Relaxed structures from a DFT study of interstitial H in amorphous In-Ga oxide (In:Ga = 1:2)

They can include metastable forms and reference structures, such as a clean host or a free molecule. Learned potentials proposed many of the starting structures, and made any amorphous part.

A periodic cell (Ga48HIn24O108, charge -1), relaxed in r2SCAN:
181
Lattice="13.0972 0 0 0 13.0972 0 0 0 13.0972" pbc="T T T"
O 10.616 9.36 0.107
O 0.233 10.745 0.12
O 0.728 5.949 0.256
Ga 10.288 11.184 0.329
Ga 13.055 1.869 0.544
O 8.39 10.838 0.47
O 3.027 9.798 0.572
In 4.519 0.178 0.713
O 11.163 12.789 0.673
Ga 2.754 3.385 0.819
O 5.836 11.62 0.89
O 3.505 5.179 0.958
Ga 8.393 6.05 0.991
O 6.652 5.745 1.147
H 3.164 7.611 1.087
O 6.252 1.514 1.251
O 12.877 8.239 1.316
O 3.27 1.687 1.433
Ga 11.061 4.187 1.382
O 0.726 0.526 1.505
O 11.538 2.429 1.516
O 9.057 7.749 1.648
O 9.292 4.597 1.769
In 10.003 1.017 1.892
In 12.916 11.764 1.932
Ga 0.026 6.505 1.997
Ga 7.032 10.832 2.042
In 1.96 8.881 2.139
In 10.98 8.733 2.273
O 11.005 10.846 2.346
O 3.329 12.284 2.342
O 6.796 9.03 2.43
O 12.446 4.823 2.477
Ga 2.217 0.64 2.564
O 2.281 3.868 2.713
Ga 2.982 5.612 2.7
Ga 6.706 2.066 2.891
O 1.616 6.854 2.89
O 8.479 1.604 3.222
O 0.855 10.292 3.21
O 8.244 11.817 3.236
Ga 8.221 8.198 3.341
O 3.618 9.352 3.327
O 6.703 3.809 3.411
O 11.69 7.137 3.383
Ga 8.4 4.578 3.461
O 4.474 6.207 3.624
Ga 3.923 11.131 3.628
O 10.752 0.193 3.702
O 5.751 11.157 3.727
O 8.374 6.348 3.819
In 5.211 8.188 3.79
Ga 10.05 11.479 3.867
O 0.312 12.709 3.909
O 9.628 9.325 3.989
O 5.866 0.917 4.106
Ga 12.991 4.364 4.188
O 2.593 1.195 4.27
O 0.267 2.567 4.281
Ga 2.193 3.055 4.449
Ga 6.874 12.403 4.391
O 9.59 3.823 4.567
Ga 12.347 1.015 4.656
Ga 1.105 11.289 4.773
Ga 9.226 2.009 4.878
O 4.038 3.168 4.926
In 5.383 4.724 4.882
O 7.039 8.067 4.877
Ga 4.271 1.334 5.011
O 1.551 4.771 5.027
Ga 11.24 6.794 5.118
O 2.939 11.541 5.198
O 10.958 2.027 5.523
O 11.888 5.09 5.485
Ga 7.98 6.584 5.748
O 10.633 11.347 5.678
O 4.889 9.004 5.835
O 7.142 4.975 5.946
O 9.691 7.168 6.059
O 2.085 7.898 6.081
O 11.991 8.216 6.071
O 7.261 12.574 6.126
Ga 10.805 3.753 6.241
In 10.048 9.329 6.211
O 8.04 2.036 6.269
O 12.85 0.401 6.421
O 4.495 5.859 6.427
O 0.62 10.525 6.38
O 4.563 0.325 6.535
In 2.459 5.847 6.545
Ga 6.594 9.041 6.517
O 8.098 10.108 6.513
Ga 0.528 8.706 6.584
Ga 6.48 1.037 6.901
O 2.267 2.351 6.964
O 5.776 2.761 7.005
Ga 3.525 8.73 6.971
Ga 3.383 12.037 7.012
Ga 11.352 12.498 6.97
Ga 7.573 3.655 7.311
O 9.415 4.44 7.254
O 7.211 7.48 7.365
Ga 1.058 1.146 7.576
Ga 7.491 11.466 7.69
O 10.369 0.712 7.804
O 11.84 3.309 7.867
O 3.409 10.347 7.895
O 1.91 12.638 7.955
In 3.975 2.811 8.054
O 1.418 5.194 8.219
O 6.245 10.118 8.238
In 5.542 6.228 8.293
O 10.116 9.136 8.327
O 11.683 5.963 8.416
O 3.602 7.542 8.393
O 6.694 0.029 8.472
O 0.638 8.714 8.506
O 11.886 11.575 8.47
In 0.735 10.95 8.585
Ga 12.86 4.59 8.723
O 7.205 4.989 8.734
Ga 9.887 5.385 8.711
Ga 11.477 1.762 8.879
O 7.924 2.6 8.942
O 4.194 4.731 8.93
In 8.188 8.326 9.145
O 8.751 11.695 9.066
In 8.727 0.748 9.19
O 0.174 1.464 9.209
In 11.658 7.868 9.267
Ga 4.854 10.506 9.421
O 4.175 12.284 9.42
O 4.818 1.823 9.643
Ga 2.577 4.943 9.728
O 9.641 6.934 9.719
O 6.43 7.449 9.825
In 10.471 10.727 9.8
In 2.281 8.219 9.9
O 2.391 3.178 10.123
Ga 5.69 0.183 10.167
Ga 7.781 3.962 10.165
O 10.372 1.461 10.321
O 9.614 4.474 10.35
O 12.986 4.071 10.528
O 11.975 9.512 10.495
O 1.616 11.071 10.467
Ga 2.766 12.5 10.616
O 4.163 9.221 10.656
O 1.91 6.265 10.763
O 8.691 9.544 10.847
Ga 0.819 2.288 10.894
O 5.936 11.282 10.894
O 7.523 0.401 10.967
Ga 3.79 2.175 11.14
O 2.256 1.02 11.235
Ga 5.472 7.887 11.249
O 11.895 6.81 11.27
Ga 10.174 5.909 11.448
In 7.926 11.46 11.4
O 10.094 11.944 11.595
O 6.979 3.717 11.791
O 4.521 6.443 11.772
O 1.496 8.655 11.793
O 5.14 0.891 11.927
Ga 10.7 0.71 11.995
O 12.481 1.393 11.962
Ga 12.881 5.274 11.953
O 3.331 11.871 12.293
O 8.791 6.638 12.381
In 12.522 8.807 12.373
Ga 1.869 10.522 12.395
In 7.193 1.762 12.526
O 4.04 3.391 12.458
O 6.33 8.838 12.555
In 2.604 6.751 12.738
In 4.827 10.351 12.673
O 11.21 4.879 12.796
In 8.482 8.717 12.828
O 1.136 3.114 12.95
In 5.421 4.895 12.893
O 9.227 1.382 13.066

A periodic cell (Ga48HIn24O108, charge -1), relaxed in HSE06:
181
Lattice="13.0972 0 0 0 13.0972 0 0 0 13.0972" pbc="T T T"
O 10.613 9.374 0.118
O 0.247 10.745 0.129
O 0.725 5.942 0.242
Ga 10.274 11.191 0.321
O 8.384 10.842 0.46
Ga 13.058 1.855 0.553
O 3.038 9.778 0.556
In 4.544 0.176 0.714
O 11.151 12.782 0.679
Ga 2.77 3.378 0.809
O 3.506 5.18 0.929
O 5.828 11.606 0.898
Ga 8.395 6.066 1.002
O 6.668 5.706 1.124
H 3.163 7.604 1.056
O 6.274 1.5 1.25
O 12.858 8.233 1.303
O 3.28 1.675 1.415
Ga 11.064 4.195 1.383
O 0.716 0.52 1.538
O 11.538 2.438 1.508
O 9.049 7.766 1.652
O 9.306 4.624 1.782
In 10.015 1.025 1.892
In 12.918 11.754 1.938
Ga 0.033 6.512 1.988
In 1.981 8.885 2.13
Ga 7.026 10.834 2.055
In 10.976 8.739 2.273
O 3.344 12.284 2.332
O 11.018 10.846 2.366
Ga 2.239 0.635 2.546
O 12.441 4.841 2.483
O 6.795 9.038 2.453
O 2.316 3.883 2.693
Ga 3.005 5.631 2.663
Ga 6.715 2.064 2.889
O 1.632 6.864 2.861
O 8.495 1.626 3.21
O 0.884 10.298 3.187
O 8.239 11.816 3.249
O 3.637 9.346 3.314
O 6.7 3.804 3.414
O 11.7 7.159 3.385
Ga 8.223 8.207 3.351
Ga 8.389 4.583 3.458
O 4.485 6.215 3.612
Ga 3.924 11.126 3.615
O 10.738 0.206 3.709
O 5.747 11.172 3.726
O 8.33 6.351 3.808
In 5.218 8.19 3.803
Ga 10.055 11.489 3.872
O 0.275 12.683 3.934
O 9.629 9.327 3.99
O 5.874 0.926 4.11
O 2.607 1.209 4.245
Ga 12.977 4.357 4.191
O 0.271 2.566 4.26
Ga 2.202 3.066 4.402
Ga 6.868 12.407 4.398
O 9.568 3.838 4.581
Ga 12.349 1.019 4.665
Ga 1.101 11.272 4.766
Ga 9.227 2.021 4.873
O 4.034 3.177 4.925
In 5.374 4.732 4.874
O 7.039 8.075 4.887
Ga 4.274 1.347 5.018
O 1.539 4.758 5.02
Ga 11.247 6.809 5.113
O 2.932 11.534 5.175
O 10.959 2.053 5.514
O 11.874 5.094 5.476
Ga 7.971 6.585 5.746
O 10.629 11.344 5.686
O 4.891 8.981 5.845
O 7.12 4.982 5.945
O 9.684 7.181 6.021
O 2.073 7.876 6.122
O 11.988 8.215 6.089
O 7.261 12.565 6.131
Ga 10.786 3.769 6.244
In 10.04 9.329 6.214
O 8.038 2.035 6.258
O 12.839 0.425 6.44
O 4.473 5.85 6.425
O 0.633 10.51 6.375
O 4.567 0.3 6.511
In 2.445 5.824 6.534
Ga 6.595 9.037 6.53
O 8.099 10.1 6.532
Ga 0.522 8.701 6.609
Ga 6.49 1.024 6.903
O 2.298 2.329 7.009
O 5.773 2.735 7.003
Ga 3.525 8.72 6.98
Ga 3.376 12.025 6.98
Ga 11.357 12.493 6.976
Ga 7.563 3.652 7.301
O 9.4 4.467 7.255
O 7.212 7.475 7.372
Ga 1.071 1.138 7.591
Ga 7.492 11.464 7.698
O 10.375 0.702 7.814
O 11.801 3.331 7.892
O 3.426 10.351 7.878
O 1.908 12.618 7.932
In 3.998 2.808 8.069
O 1.412 5.175 8.209
O 6.242 10.126 8.238
In 5.528 6.224 8.289
O 10.109 9.127 8.331
O 11.689 5.971 8.441
O 3.618 7.557 8.411
O 6.702 0.028 8.478
O 0.641 8.732 8.524
O 11.893 11.559 8.468
In 0.741 10.955 8.584
Ga 12.857 4.59 8.735
O 7.154 4.955 8.729
Ga 9.905 5.372 8.721
Ga 11.477 1.762 8.877
O 7.947 2.595 8.926
O 4.175 4.729 8.912
O 8.755 11.701 9.069
In 8.732 0.747 9.198
O 0.177 1.491 9.209
In 8.187 8.311 9.153
In 11.636 7.869 9.287
Ga 4.856 10.513 9.42
O 4.177 12.282 9.44
O 4.819 1.822 9.657
Ga 2.567 4.942 9.719
O 9.632 6.925 9.713
O 6.425 7.446 9.816
In 10.468 10.727 9.792
In 2.286 8.229 9.9
Ga 7.769 3.947 10.15
Ga 5.691 0.18 10.174
O 2.394 3.197 10.174
O 10.378 1.451 10.32
O 9.592 4.483 10.354
O 12.996 4.086 10.539
O 11.939 9.5 10.509
O 1.612 11.08 10.463
Ga 2.774 12.492 10.632
O 1.935 6.286 10.743
O 4.168 9.228 10.653
O 8.68 9.543 10.843
Ga 0.827 2.292 10.913
O 5.945 11.28 10.897
O 7.526 0.399 10.971
O 2.265 1.018 11.222
Ga 3.793 2.171 11.151
Ga 5.471 7.891 11.24
O 11.871 6.813 11.276
In 7.93 11.458 11.386
Ga 10.155 5.914 11.452
O 10.093 11.943 11.591
O 6.977 3.693 11.774
O 4.532 6.448 11.777
O 1.481 8.663 11.779
O 5.146 0.878 11.931
Ga 10.698 0.71 11.997
O 12.48 1.391 11.972
Ga 12.851 5.291 11.952
O 3.332 11.854 12.299
O 8.797 6.661 12.396
In 12.519 8.833 12.38
Ga 1.875 10.512 12.392
In 7.202 1.757 12.528
O 4.074 3.371 12.476
O 6.33 8.839 12.547
In 2.599 6.74 12.719
In 4.833 10.349 12.673
O 11.195 4.882 12.795
In 8.48 8.732 12.826
In 5.427 4.896 12.872
O 1.151 3.082 12.963
O 9.232 1.378 13.071

A periodic cell (Ga48HIn24O108, charge -1), relaxed in r2SCAN:
181
Lattice="13.0972 0 0 0 13.0972 0 0 0 13.0972" pbc="T T T"
O 10.573 9.366 0.056
O 0.737 6.038 0.182
O 3.105 8.996 0.291
Ga 10.229 11.167 0.343
Ga 13.031 1.922 0.541
O 0.641 10.537 0.535
O 8.337 10.836 0.472
O 11.17 12.75 0.636
In 4.542 0.206 0.833
Ga 2.739 3.419 0.798
O 3.492 5.423 0.816
O 6.592 5.89 0.878
Ga 8.352 6.056 1.025
O 5.747 11.551 0.968
O 6.289 1.496 1.25
O 12.745 8.195 1.243
O 3.188 1.678 1.436
Ga 11.043 4.246 1.365
O 0.661 0.555 1.49
O 11.516 2.476 1.515
O 9.325 4.707 1.85
O 9.07 7.755 1.76
In 10.036 1.025 1.885
Ga 0.073 6.542 1.984
In 1.79 9.162 2.032
In 12.811 11.84 2.007
Ga 7.049 10.827 2.064
O 10.932 10.786 2.289
O 3.259 12.256 2.333
O 12.488 4.859 2.431
In 11.003 8.678 2.35
O 1.778 7.061 2.542
O 6.869 9.042 2.524
Ga 2.131 0.61 2.605
O 2.401 3.99 2.607
Ga 3.071 5.739 2.592
Ga 6.752 2.085 2.89
H 7.434 6.085 3.046
O 3.608 9.424 3.122
O 8.497 1.49 3.237
O 0.638 10.28 3.341
O 8.247 11.815 3.252
O 6.739 3.788 3.441
O 10.983 0.068 3.532
O 11.924 7.196 3.491
Ga 8.318 8.175 3.475
Ga 8.386 4.897 3.605
O 4.507 6.278 3.593
Ga 3.934 11.155 3.634
In 5.224 8.25 3.694
O 5.751 11.173 3.765
Ga 10.05 11.456 3.862
O 0.511 12.813 3.893
O 5.85 0.937 4.082
O 9.675 9.399 4.114
O 2.638 1.293 4.236
O 0.287 2.636 4.218
Ga 12.939 4.43 4.182
Ga 2.219 3.152 4.314
O 9.285 6.657 4.376
Ga 6.877 12.445 4.392
O 9.56 3.885 4.534
Ga 12.393 1.052 4.6
Ga 9.143 2.125 4.843
In 5.435 4.776 4.834
Ga 1.077 11.311 4.813
O 4.019 3.272 4.909
O 1.546 4.871 4.899
O 7.067 7.897 4.879
Ga 4.289 1.446 5.029
Ga 11.032 6.741 5.112
O 2.92 11.492 5.19
O 10.916 1.995 5.39
O 11.841 5.085 5.501
O 4.856 9.022 5.721
O 10.593 11.45 5.697
O 7.261 4.994 5.836
Ga 8.077 6.622 6.006
O 2.007 7.911 6.028
O 11.821 8.191 6.085
O 7.237 12.569 6.139
O 7.99 2.018 6.24
Ga 10.846 3.674 6.245
In 10.069 9.444 6.29
O 12.84 0.452 6.383
O 4.508 5.81 6.417
O 0.526 10.511 6.372
O 4.539 0.335 6.506
In 2.466 5.848 6.496
Ga 0.409 8.681 6.509
Ga 6.537 9.046 6.465
O 8.06 10.08 6.504
Ga 6.442 1.024 6.919
O 9.675 6.876 6.873
Ga 3.471 8.77 6.866
O 2.286 2.356 7.028
O 5.735 2.752 6.964
Ga 3.353 12.061 6.972
Ga 11.33 12.596 6.974
Ga 7.592 3.629 7.263
O 9.477 4.167 7.35
O 7.067 7.541 7.41
Ga 1.042 1.169 7.582
Ga 7.449 11.463 7.69
O 10.348 0.805 7.803
O 11.992 3.249 7.785
O 3.387 10.361 7.84
O 1.863 12.623 7.885
In 3.991 2.806 8.101
O 1.456 5.158 8.178
O 6.179 10.135 8.2
In 5.504 6.226 8.303
O 3.587 7.542 8.262
Ga 9.845 5.62 8.433
O 11.733 5.983 8.419
O 0.577 8.711 8.441
O 10.096 9.232 8.362
O 6.62 0.002 8.484
O 11.86 11.635 8.462
O 7.223 5.01 8.61
In 0.701 10.958 8.565
Ga 12.87 4.6 8.692
Ga 11.466 1.819 8.902
O 7.781 2.564 8.929
O 4.211 4.717 9.001
O 8.726 11.731 9.045
In 8.177 8.34 9.146
In 8.691 0.774 9.186
O 0.154 1.405 9.235
In 11.638 7.899 9.234
Ga 4.794 10.51 9.393
O 4.089 12.268 9.506
O 4.804 1.81 9.706
Ga 2.555 4.896 9.729
O 9.662 7.008 9.741
In 2.239 8.124 9.761
In 10.46 10.781 9.816
O 6.474 7.366 9.87
Ga 7.818 3.999 10.074
Ga 5.641 0.16 10.19
O 2.394 3.134 10.17
O 9.6 4.548 10.187
O 10.335 1.499 10.325
O 12.999 4.04 10.489
O 11.941 9.533 10.507
O 1.508 11.092 10.49
O 4.11 9.187 10.565
O 1.865 6.245 10.704
O 8.646 9.566 10.844
Ga 2.728 12.438 10.76
Ga 0.798 2.254 10.882
O 5.897 11.244 10.903
O 7.466 0.405 10.976
Ga 3.76 2.128 11.202
O 11.899 6.769 11.221
Ga 5.449 7.907 11.202
O 2.232 0.976 11.335
Ga 10.161 5.881 11.359
In 7.892 11.465 11.388
O 4.413 6.505 11.646
O 1.316 8.601 11.602
O 10.044 11.97 11.593
O 6.954 3.722 11.691
Ga 12.901 5.233 11.931
Ga 10.678 0.723 11.986
O 5.047 0.804 11.982
O 12.457 1.412 11.966
In 12.383 8.609 12.318
Ga 1.865 10.279 12.285
O 3.247 11.594 12.389
In 7.185 1.802 12.506
O 4.045 3.373 12.514
O 8.914 6.659 12.45
O 6.328 8.801 12.543
O 11.224 4.827 12.737
In 5.374 4.957 12.713
In 2.572 6.93 12.677
In 4.853 10.274 12.689
In 8.489 8.696 12.821
O 1.107 3.175 12.95
O 9.218 1.381 13.072

A periodic cell (Ga48HIn24O108, charge -1), relaxed in HSE06:
181
Lattice="13.0972 0 0 0 13.0972 0 0 0 13.0972" pbc="T T T"
O 10.567 9.382 0.058
O 0.742 6.031 0.166
O 3.099 8.968 0.274
Ga 10.221 11.175 0.339
Ga 13.034 1.901 0.548
O 0.646 10.512 0.524
O 8.333 10.842 0.468
O 11.167 12.743 0.645
Ga 2.746 3.41 0.799
O 3.487 5.427 0.801
In 4.577 0.221 0.851
O 6.609 5.836 0.878
Ga 8.356 6.073 1.036
O 5.744 11.544 0.97
O 6.311 1.504 1.249
O 12.708 8.173 1.22
O 3.2 1.67 1.435
Ga 11.046 4.249 1.365
O 0.661 0.537 1.504
O 11.518 2.479 1.505
O 9.064 7.773 1.768
In 10.05 1.028 1.888
O 9.338 4.729 1.859
Ga 0.071 6.545 1.971
In 1.823 9.149 2.018
In 12.834 11.812 1.993
Ga 7.044 10.831 2.076
In 10.995 8.683 2.341
O 10.955 10.788 2.309
O 3.281 12.264 2.328
O 12.48 4.873 2.438
O 1.775 7.061 2.528
O 6.87 9.051 2.549
Ga 2.147 0.606 2.594
O 2.422 4 2.601
Ga 3.082 5.75 2.569
Ga 6.765 2.096 2.893
H 7.44 6.101 3.049
O 3.635 9.418 3.102
O 8.513 1.516 3.227
O 0.688 10.282 3.307
O 8.246 11.818 3.261
O 6.736 3.797 3.444
O 11.922 7.216 3.48
Ga 8.324 8.183 3.49
O 10.951 0.089 3.555
Ga 8.381 4.896 3.601
O 4.51 6.284 3.582
Ga 3.939 11.148 3.619
In 5.236 8.246 3.702
O 5.752 11.194 3.757
Ga 10.056 11.464 3.867
O 0.481 12.794 3.904
O 5.862 0.947 4.08
O 9.676 9.405 4.12
O 2.645 1.299 4.222
O 0.289 2.631 4.202
Ga 12.938 4.42 4.183
Ga 2.228 3.155 4.292
O 9.289 6.667 4.391
Ga 6.876 12.452 4.397
Ga 12.39 1.053 4.608
O 9.542 3.896 4.551
Ga 9.15 2.131 4.843
In 5.424 4.786 4.829
Ga 1.079 11.296 4.799
O 4.024 3.272 4.9
O 1.54 4.851 4.906
O 7.072 7.898 4.887
Ga 4.295 1.449 5.03
Ga 11.041 6.753 5.09
O 2.918 11.483 5.166
O 10.92 2.021 5.393
O 11.832 5.089 5.485
O 4.862 9.009 5.722
O 10.595 11.445 5.704
O 7.236 5.001 5.841
Ga 8.075 6.617 6.012
O 1.997 7.892 6.06
O 11.813 8.193 6.084
O 7.238 12.561 6.144
O 7.986 2.018 6.23
Ga 10.83 3.694 6.249
In 10.065 9.447 6.293
O 12.831 0.471 6.398
O 4.484 5.811 6.41
O 0.535 10.498 6.358
O 4.545 0.312 6.48
In 2.452 5.83 6.495
Ga 0.402 8.676 6.522
Ga 6.54 9.041 6.473
O 8.062 10.072 6.524
Ga 6.449 1.012 6.923
O 9.657 6.882 6.892
Ga 3.475 8.759 6.865
Ga 3.351 12.049 6.941
O 5.73 2.725 6.968
Ga 11.335 12.591 6.978
O 2.312 2.335 7.07
Ga 7.584 3.625 7.255
O 9.459 4.19 7.349
O 7.058 7.538 7.415
Ga 1.054 1.159 7.593
Ga 7.449 11.462 7.698
O 10.352 0.791 7.815
O 11.957 3.273 7.807
O 3.404 10.362 7.819
O 1.863 12.604 7.86
In 4.012 2.798 8.119
O 1.44 5.148 8.172
O 6.179 10.142 8.201
In 5.49 6.223 8.296
O 3.597 7.557 8.273
Ga 9.845 5.634 8.432
O 11.728 6 8.441
O 0.573 8.726 8.448
O 10.092 9.237 8.363
O 6.624 0.001 8.492
O 11.867 11.624 8.462
O 7.173 4.982 8.61
In 0.704 10.96 8.555
Ga 12.855 4.609 8.705
Ga 11.467 1.818 8.897
O 7.8 2.558 8.919
O 4.186 4.716 8.971
In 8.17 8.336 9.146
O 8.728 11.74 9.051
In 8.695 0.774 9.196
O 0.157 1.429 9.233
In 11.617 7.909 9.244
Ga 4.795 10.513 9.39
O 4.09 12.262 9.523
O 4.799 1.806 9.726
Ga 2.542 4.89 9.717
O 9.651 7.019 9.743
In 2.24 8.133 9.751
In 10.458 10.787 9.808
O 6.464 7.373 9.857
Ga 7.804 3.99 10.063
Ga 5.638 0.157 10.2
O 2.395 3.147 10.216
O 9.571 4.574 10.188
O 10.34 1.492 10.323
O 13.01 4.061 10.501
O 11.909 9.525 10.514
O 1.505 11.09 10.474
O 4.115 9.189 10.559
O 1.9 6.266 10.68
O 8.632 9.572 10.838
Ga 2.729 12.425 10.769
Ga 0.804 2.257 10.896
O 5.907 11.245 10.905
O 7.465 0.405 10.985
Ga 3.759 2.12 11.222
O 11.876 6.781 11.231
Ga 5.448 7.909 11.196
O 2.234 0.967 11.324
Ga 10.137 5.897 11.361
In 7.896 11.468 11.377
O 1.302 8.597 11.582
O 10.045 11.971 11.59
O 6.952 3.701 11.681
O 4.435 6.501 11.66
Ga 12.869 5.253 11.932
Ga 10.677 0.723 11.986
O 5.042 0.789 11.994
O 12.457 1.408 11.972
In 12.376 8.619 12.315
Ga 1.865 10.256 12.27
O 3.241 11.556 12.377
In 7.206 1.803 12.509
O 4.065 3.361 12.535
O 8.914 6.685 12.466
O 6.325 8.804 12.538
O 11.207 4.837 12.739
In 5.377 4.95 12.713
In 2.576 6.916 12.653
In 4.862 10.28 12.68
In 8.489 8.715 12.814
O 1.119 3.141 12.97
O 9.228 1.376 13.078

A periodic cell (Ga48HIn24O108, charge -1), relaxed in r2SCAN:
181
Lattice="13.0972 0 0 0 13.0972 0 0 0 13.0972" pbc="T T T"
O 0.678 6.093 0.186
O 3.154 8.978 0.382
O 8.38 10.876 0.427
Ga 10.279 11.208 0.351
Ga 12.976 1.965 0.61
Ga 7.77 5.427 0.635
O 0.737 10.579 0.634
O 11.201 12.828 0.645
In 4.528 0.129 0.744
Ga 2.747 3.478 0.772
O 3.501 5.44 0.862
O 5.74 11.521 1.073
O 6.203 1.47 1.223
O 3.272 1.736 1.349
O 12.674 8.261 1.328
Ga 10.91 4.239 1.384
O 0.65 0.645 1.621
O 11.447 2.487 1.561
O 9.093 4.519 1.687
O 9.225 8.153 1.745
In 9.923 1.017 1.854
Ga 7.194 10.808 1.94
Ga 0.001 6.576 1.967
In 12.835 11.882 2.033
O 7.043 6.459 2.06
In 1.69 9.175 2.104
H 6.113 6.266 2.267
O 10.911 10.957 2.298
O 3.228 12.315 2.344
O 6.715 9.111 2.431
Ga 2.239 0.759 2.51
O 12.358 4.932 2.455
O 2.395 4.01 2.611
Ga 3.034 5.782 2.634
O 1.711 7.062 2.555
In 11.009 8.838 2.569
Ga 6.642 2.104 2.862
O 8.408 1.756 3.066
Ga 8.02 7.797 3.068
O 6.67 3.905 3.28
O 3.405 9.481 3.265
O 8.08 11.793 3.258
O 0.573 10.365 3.419
Ga 8.465 4.564 3.522
O 4.576 6.367 3.48
O 11.934 7.277 3.633
In 5.147 8.495 3.749
Ga 3.739 11.231 3.726
O 10.326 0.23 3.786
O 8.906 6.307 3.973
Ga 9.944 11.473 3.976
O 0.069 12.811 4.036
O 5.78 0.916 4.057
O 5.49 11.044 4.103
O 2.56 1.315 4.224
Ga 12.97 4.557 4.188
O 9.813 9.561 4.208
O 0.355 2.775 4.303
Ga 2.244 3.227 4.335
Ga 6.695 12.336 4.387
O 9.718 3.645 4.456
Ga 9.373 1.76 4.717
O 7.049 7.9 4.739
In 5.404 4.817 4.784
Ga 12.614 1.232 4.909
O 4.038 3.246 4.902
O 1.611 5.004 4.873
Ga 0.884 11.406 4.926
Ga 4.231 1.396 5.046
Ga 11.225 6.85 5.265
O 2.729 11.646 5.258
O 11.877 5.117 5.542
O 11.075 1.973 5.565
O 7.246 4.942 5.74
Ga 8.11 6.574 5.743
O 4.927 8.93 5.833
O 10.679 11.476 5.816
O 8.113 1.978 6.079
O 2.107 7.996 6.054
O 7.263 12.523 6.089
Ga 10.789 3.713 6.17
O 9.729 7.237 6.289
In 10.121 9.435 6.296
O 4.498 5.76 6.396
O 12.013 8.185 6.369
Ga 6.665 8.949 6.389
O 4.537 0.319 6.518
O 8.084 10.075 6.505
O 0.519 10.607 6.533
O 13.011 0.458 6.588
In 2.467 5.935 6.564
Ga 0.565 8.78 6.639
Ga 6.585 1.012 6.826
O 5.834 2.711 6.875
Ga 3.554 8.784 6.979
Ga 3.343 12.063 7.027
O 2.347 2.333 7.058
Ga 7.642 3.606 7.114
Ga 11.442 12.567 7.071
O 9.425 4.468 7.163
O 7.198 7.427 7.314
Ga 7.458 11.423 7.678
O 10.408 0.765 7.843
Ga 1.184 1.159 7.792
O 11.83 3.329 7.868
O 3.519 10.388 7.894
In 4.097 2.863 7.999
O 1.975 12.617 8.143
O 1.425 5.162 8.194
In 5.55 6.197 8.246
O 3.602 7.471 8.285
O 6.316 10.035 8.334
O 6.67 0.007 8.428
O 11.671 5.969 8.426
O 10.085 9.204 8.387
O 0.749 8.763 8.545
O 7.169 4.879 8.563
Ga 9.862 5.417 8.644
O 11.914 11.693 8.635
O 7.988 2.508 8.732
Ga 12.85 4.603 8.721
In 0.719 10.961 8.767
Ga 11.476 1.831 8.924
O 4.192 4.725 8.961
In 8.138 8.376 9.117
O 8.733 11.662 9.068
In 8.761 0.688 9.193
In 11.602 7.881 9.197
O 0.167 1.5 9.315
Ga 4.923 10.466 9.508
O 4.245 12.239 9.623
O 4.821 1.887 9.651
Ga 2.554 4.891 9.736
O 9.575 6.934 9.697
O 6.457 7.346 9.804
In 2.31 8.123 9.843
In 10.486 10.727 9.871
Ga 7.777 3.837 9.97
Ga 5.686 0.286 10.096
O 2.36 3.144 10.199
O 10.343 1.52 10.348
O 9.563 4.458 10.259
O 12.038 9.491 10.447
O 12.976 4.085 10.528
O 4.125 9.117 10.598
O 1.632 11.077 10.636
O 1.89 6.244 10.733
O 7.449 0.343 10.925
O 8.698 9.483 10.878
Ga 2.863 12.428 10.858
Ga 0.808 2.287 10.973
O 5.949 10.99 11.078
Ga 3.765 2.161 11.163
Ga 5.49 7.845 11.201
O 11.785 6.775 11.256
O 2.28 0.969 11.355
Ga 10.07 5.847 11.441
In 7.923 11.402 11.358
O 6.939 3.522 11.536
O 10.068 11.992 11.585
O 4.446 6.459 11.695
O 1.348 8.589 11.716
O 5.06 0.826 11.917
Ga 10.695 0.73 11.987
O 12.471 1.439 12.019
Ga 12.834 5.262 11.956
In 12.401 8.601 12.33
O 3.988 3.446 12.443
Ga 1.966 10.266 12.392
In 7.166 1.714 12.508
O 8.736 6.505 12.529
O 3.375 11.592 12.502
O 6.381 8.6 12.622
In 5.434 4.892 12.724
In 2.588 6.92 12.708
O 11.166 4.82 12.766
In 4.945 10.14 12.831
In 8.586 8.62 12.874
O 9.192 1.347 13.024
O 1.082 3.192 12.994
O 10.646 9.475 13.003
